Relaxed structures: P63/mmc Ti(0001) on P63/mmc WB2(0001)

1 cell of Ti(0001) on 1 of WB2(0001), with [1-210] along [11-20]; the film is strained by +2.6% and +2.6% in the plane and −1.6% along its normal. The learned potential PET-MAD placed the film on the substrate, for up to three pairs of terminations. DFT then relaxed up to 6 Å on each side of the interface, with the rest of the substrate held and the rest of the film rigid, and the same atoms of each slab alone.

The interface (B8Ti5W4), relaxed in r2SCAN+rVV10:
17
Lattice="3.0059 0 0 -1.5029 2.6031 0 0 0 36" pbc="T T F"
W 0.001 1.737 6.557
B 1.505 0.868 8.047
B 0 1.736 8.693
W 1.503 0.867 10.286
B 0 0 11.862
B 0 1.735 11.862
W 1.503 0.868 13.455
B -0.003 1.737 15.047
B 1.502 0.868 15.691
W -0.001 1.736 17.241
B 3.002 0.002 18.887
B 1.5 0.869 18.859
Ti -0.003 1.737 20.414
Ti 1.491 0.873 22.774
Ti -0.014 1.742 25.002
Ti 1.49 0.874 27.324
Ti -0.021 1.734 29.457

The strained slab of P63/mmc Ti(0001) alone (Ti5), relaxed in r2SCAN+rVV10:
5
Lattice="3.0059 0 0 -1.5029 2.6031 0 0 0 22.4" pbc="T T F"
Ti 0.037 1.704 6.772
Ti 1.529 0.844 8.888
Ti 0.023 1.713 11.196
Ti 1.528 0.845 13.518
Ti 0.016 1.705 15.651
